Relaxed structures: Fd-3m LuRh2(100) on Fm-3m LiCl(100)

1 cell of LuRh2(100) on 2 of LiCl(100), with [01-1] along [001]; the film is strained by −2.7% and −2.7% in the plane and +3.3% along its normal. The learned potential PET-MAD placed the film on the substrate, for up to three pairs of terminations. DFT then relaxed up to 6 Å on each side of the interface, with the rest of the substrate held and the rest of the film rigid, and the same atoms of each slab alone.

The interface (16 Cl, 16 Li, 7 Lu and 14 Rh atoms), relaxed in r2SCAN+rVV10:
53
Lattice="3.5939 3.5939 0 -3.5939 3.5939 0 0 0 46.08" pbc="T T F"
Cl -3.591 3.591 6.725
Cl 0.003 3.591 6.725
Li -1.794 1.8 6.901
Li 1.8 1.8 6.901
Li -3.585 3.6 9.266
Li 0.009 3.6 9.266
Cl -1.797 5.388 9.332
Cl 1.797 5.388 9.332
Cl 0 0 11.85
Li -1.797 1.797 11.85
Li 1.797 1.797 11.85
Cl 0 3.594 11.85
Li 0 0 14.392
Cl -1.797 1.797 14.392
Cl 1.797 1.797 14.392
Li 0 3.594 14.392
Cl 0 0 16.933
Li -1.797 1.797 16.933
Li 1.797 1.797 16.933
Cl 0 3.594 16.933
Li 0 0 19.474
Cl -1.797 1.797 19.474
Cl 1.797 1.797 19.474
Li 0 3.594 19.474
Li -1.796 1.797 21.918
Cl -3.593 3.594 22.023
Cl 0.001 3.594 22.019
Li 1.797 1.797 22.064
Li 0 3.594 24.484
Cl -1.796 5.391 24.494
Cl -1.794 1.795 24.686
Li 0.003 7.183 24.941
Lu -1.793 1.794 27.331
Rh -2.647 4.521 28.086
Rh -0.923 6.242 28.084
Lu 0.009 3.586 29.21
Rh -2.695 2.696 29.962
Rh 2.707 4.48 29.953
Lu -1.788 5.382 30.989
Rh -0.886 2.687 31.888
Rh 0.906 4.481 31.888
Lu -3.584 3.583 32.849
Rh 0.909 2.685 33.802
Rh -0.888 4.482 33.802
Lu 1.807 5.379 34.782
Rh -2.673 4.497 35.716
Rh -0.894 6.271 35.709
Lu 0.01 3.584 36.727
Rh -2.688 2.69 37.573
Rh 2.71 4.475 37.576
Lu -1.785 5.384 38.708
Rh -0.87 2.701 39.392
Rh 0.901 4.475 39.402

The strained slab of Fd-3m LuRh2(100) alone (7 Lu and 14 Rh atoms), relaxed in r2SCAN+rVV10:
21
Lattice="3.5939 3.5939 0 -3.5939 3.5939 0 0 0 25.6" pbc="T T F"
Lu 1.81 5.37 6.753
Rh -2.647 4.51 7.538
Rh -0.921 6.235 7.539
Lu 0.011 3.575 8.639
Rh 2.71 4.473 9.391
Rh 0.908 6.274 9.393
Lu -1.784 5.374 10.413
Rh -0.883 2.68 11.326
Rh 0.909 4.473 11.326
Lu 0.013 7.171 12.283
Rh 0.912 2.678 13.237
Rh -0.885 4.475 13.237
Lu 1.81 5.372 14.217
Rh -0.892 6.264 15.144
Rh -2.67 4.49 15.151
Lu 0.013 3.577 16.162
Rh 2.713 4.468 17.01
Rh 0.909 6.278 17.007
Lu -1.782 5.377 18.143
Rh -0.867 2.694 18.827
Rh 0.904 4.469 18.837

The interface (16 Cl, 16 Li, 7 Lu and 14 Rh atoms), relaxed in r2SCAN+rVV10:
53
Lattice="3.5939 3.5939 0 -3.5939 3.5939 0 0 0 46.08" pbc="T T F"
Cl -3.591 3.591 6.613
Cl 0.003 3.591 6.613
Li -1.794 1.8 6.789
Li 1.8 1.8 6.789
Li -3.585 3.6 9.154
Li 0.009 3.6 9.154
Cl -1.797 5.388 9.219
Cl 1.797 5.388 9.219
Cl 0 0 11.738
Li -1.797 1.797 11.738
Li 1.797 1.797 11.738
Cl 0 3.594 11.738
Li 0 0 14.279
Cl -1.797 1.797 14.279
Cl 1.797 1.797 14.279
Li 0 3.594 14.279
Cl 0 0 16.821
Li -1.797 1.797 16.821
Li 1.797 1.797 16.821
Cl 0 3.594 16.821
Li 0 0 19.362
Cl -1.797 1.797 19.362
Cl 1.797 1.797 19.362
Li 0 3.594 19.362
Li 1.758 1.838 21.85
Cl -0.016 0.017 21.868
Li -1.803 1.804 21.906
Cl -0.033 3.628 21.935
Li -0.107 3.704 24.338
Cl -1.83 1.833 24.413
Cl 1.673 1.928 24.911
Li -3.367 3.384 25.687
Rh -1.617 1.641 26.866
Lu 0.957 2.656 27.463
Rh -1.853 3.634 28.527
Rh -0.018 5.465 28.523
Lu -0.898 0.917 29.432
Rh 1.719 1.897 30.359
Rh -0.062 3.679 30.366
Lu -2.734 2.761 31.304
Rh -0.07 1.882 32.274
Rh 1.734 3.684 32.281
Lu -0.957 4.582 33.223
Rh -0.058 0.089 34.177
Rh -1.855 1.887 34.177
Lu 0.816 2.76 35.139
Rh -1.855 3.679 36.108
Rh -0.065 5.474 36.099
Lu 2.589 4.534 36.953
Rh 1.695 1.883 37.974
Rh -0.051 3.643 37.973
Lu 0.781 6.321 38.885
Rh -0.53 1.418 39.459

The strained slab of Fd-3m LuRh2(100) alone (7 Lu and 14 Rh atoms), relaxed in r2SCAN+rVV10:
21
Lattice="3.5939 3.5939 0 -3.5939 3.5939 0 0 0 25.6" pbc="T T F"
Rh -1.484 1.509 6.584
Lu 0.871 2.745 7.145
Rh -1.898 3.678 8.079
Rh -0.061 5.516 8.076
Lu -0.943 0.963 9.043
Rh 1.697 1.921 9.937
Rh -0.092 3.711 9.932
Lu -2.767 2.796 10.88
Rh -0.101 1.915 11.849
Rh 1.701 3.716 11.857
Lu -0.987 4.616 12.798
Rh -0.089 0.123 13.752
Rh -1.886 1.92 13.752
Lu 0.786 2.793 14.714
Rh -1.886 3.712 15.683
Rh -0.095 5.508 15.675
Lu 2.559 4.568 16.528
Rh 1.665 1.917 17.549
Rh -0.082 3.677 17.548
Lu 0.75 6.355 18.46
Rh -0.561 1.452 19.034

The interface (16 Cl, 16 Li, 7 Lu and 14 Rh atoms), relaxed in r2SCAN+rVV10:
53
Lattice="3.5939 3.5939 0 -3.5939 3.5939 0 0 0 46.08" pbc="T T F"
Cl -3.591 3.591 6.844
Cl 0.003 3.591 6.844
Li -1.794 1.8 7.02
Li 1.8 1.8 7.02
Li -3.585 3.6 9.385
Li 0.009 3.6 9.385
Cl -1.797 5.388 9.451
Cl 1.797 5.388 9.451
Cl 0 0 11.97
Li -1.797 1.797 11.97
Li 1.797 1.797 11.97
Cl 0 3.594 11.97
Li 0 0 14.511
Cl -1.797 1.797 14.511
Cl 1.797 1.797 14.511
Li 0 3.594 14.511
Cl 0 0 17.052
Li -1.797 1.797 17.052
Li 1.797 1.797 17.052
Cl 0 3.594 17.052
Li 0 0 19.594
Cl -1.797 1.797 19.594
Cl 1.797 1.797 19.594
Li 0 3.594 19.594
Cl -0.007 3.571 22.137
Li 1.785 5.368 22.069
Cl -3.587 3.591 22.151
Li -1.782 5.389 22.158
Cl 1.768 5.354 24.567
Li 0.058 0.063 24.709
Li 0.006 3.583 24.709
Cl -1.755 5.394 24.827
Rh 1.601 5.044 27.005
Rh -0.164 3.256 27.409
Lu -1.191 5.827 27.8
Rh -0.379 1.229 29.009
Rh -2.182 3.051 29.02
Lu 0.555 3.978 29.878
Rh -2.179 4.842 30.885
Rh -0.4 6.616 30.874
Lu -1.267 2.156 31.783
Rh 1.417 3.047 32.785
Rh -0.38 4.844 32.785
Lu -3.075 3.946 33.739
Rh -0.383 3.042 34.703
Rh 1.418 4.847 34.702
Lu -1.28 5.745 35.61
Rh -0.381 1.246 36.64
Rh -2.188 3.06 36.627
Lu 0.51 3.943 37.389
Rh -2.137 4.882 38.491
Rh -0.42 6.593 38.492
Lu -1.283 2.139 39.263

The strained slab of Fd-3m LuRh2(100) alone (7 Lu and 14 Rh atoms), relaxed in r2SCAN+rVV10:
21
Lattice="3.5939 3.5939 0 -3.5939 3.5939 0 0 0 25.6" pbc="T T F"
Rh -0.368 3.031 6.784
Rh 1.415 4.813 6.783
Lu -1.275 5.718 7.448
Rh -0.37 1.219 8.607
Rh -2.179 3.029 8.607
Lu 0.522 3.921 9.394
Rh -2.152 4.84 10.437
Rh -0.398 6.594 10.435
Lu -1.274 2.124 11.339
Rh 1.421 3.023 12.36
Rh -0.376 4.82 12.36
Lu -3.071 3.921 13.313
Rh -0.379 3.018 14.277
Rh 1.422 4.823 14.276
Lu -1.276 5.721 15.184
Rh -0.377 1.222 16.215
Rh -2.184 3.036 16.201
Lu 0.514 3.919 16.963
Rh -2.133 4.858 18.065
Rh -0.416 6.569 18.067
Lu -1.279 2.115 18.837
